Relaxed structures: ScVSb

Films of ScVSb were cut with (001) or (100) faces. Each has the bulk's composition, and bare surfaces. Indices refer to the conventional cell of the ordered crystal (Pnma). The in-plane lattice was held at the bulk's, and all atoms relaxed.

ScVSb (Pnma), relaxed in PBEsol:
{"group": "Pnma", "cell": {"a": 7.135, "b": 3.774, "c": 8.403}, "sites": [["Sb", "4c", 0.2456, 0.25, 0.1435], ["Sc", "4c", 0.0563, 0.25, 0.8359], ["V", "4c", 0.1099, 0.25, 0.4513]]}

The (001) surface of ScVSb (Pnma), 12.6 Å film, relaxed in r2SCAN:
18
Lattice="7.1749 0 0 0 3.8482 0 0 0 24.1599" pbc="T T F"
Sb 5.233 2.886 6.47
Sc 0.295 0.962 6.613
V 2.77 2.886 7.519
V 4.356 0.962 8.242
Sb 1.738 0.962 9.114
Sc 6.715 2.886 9.15
Sc 3.179 2.886 10.689
Sb 5.348 0.962 10.848
V 0.77 0.962 11.716
V 6.405 2.886 12.444
Sb 1.827 2.886 13.312
Sc 3.996 0.962 13.471
Sc 0.46 0.962 15.009
Sb 5.437 2.886 15.046
V 2.819 2.886 15.918
V 4.405 0.962 16.641
Sc 6.879 2.886 17.547
Sb 1.942 0.962 17.69

The (001) surface of ScVSb (Pnma), 12.6 Å film, relaxed in PBEsol:
18
Lattice="7.1347 0 0 0 3.7738 0 0 0 24.1599" pbc="T T F"
Sb 5.222 2.83 6.508
Sc 0.342 0.943 6.634
V 2.746 2.83 7.529
V 4.338 0.943 8.278
Sb 1.731 0.943 9.132
Sc 6.686 2.83 9.166
Sc 3.169 2.83 10.7
Sb 5.326 0.943 10.858
V 0.778 0.943 11.697
V 6.357 2.83 12.463
Sb 1.808 2.83 13.301
Sc 3.966 0.943 13.46
Sc 0.449 0.943 14.994
Sb 5.403 2.83 15.028
V 2.797 2.83 15.882
V 4.388 0.943 16.631
Sc 6.792 2.83 17.525
Sb 1.913 0.943 17.652

The (100) surface of ScVSb (Pnma), 10.7 Å film, spin-polarized, relaxed in r2SCAN (doubtful):
18
Lattice="3.8482 0 0 0 8.4506 0 0 0 22.8977" pbc="T T F"
Sc 0.962 7.031 6.669
V 0.962 3.851 6.977
Sb 0.962 1.192 7.614
Sb 2.886 5.413 7.919
V 2.886 8.033 8.825
Sc 2.886 2.762 9.241
Sc 0.962 5.655 10.078
V 0.962 0.447 10.365
Sb 0.962 3.06 11.396
Sb 2.886 7.286 11.501
V 2.886 4.672 12.533
Sc 2.886 1.429 12.82
Sc 0.962 6.987 13.656
V 0.962 3.807 14.072
Sb 0.962 1.187 14.979
Sb 2.886 5.417 15.283
V 2.886 8.076 15.92
Sc 2.886 2.806 16.228

The (100) surface of ScVSb (Pnma), 10.7 Å film, spin-polarized, relaxed in PBEsol:
18
Lattice="3.7738 0 0 0 8.4027 0 0 0 22.8977" pbc="T T F"
Sc 0.943 7.072 6.728
V 0.943 3.781 7.157
Sb 0.943 1.212 7.727
Sb 2.83 5.404 7.89
V 2.83 7.979 8.854
Sc 2.83 2.777 9.304
Sc 0.943 5.581 10.072
V 0.943 0.417 10.398
Sb 0.943 3.007 11.437
Sb 2.83 7.209 11.461
V 2.83 4.618 12.499
Sc 2.83 1.38 12.825
Sc 0.943 6.978 13.593
V 0.943 3.777 14.044
Sb 0.943 1.203 15.008
Sb 2.83 5.413 15.17
V 2.83 7.983 15.741
Sc 2.83 2.871 16.169
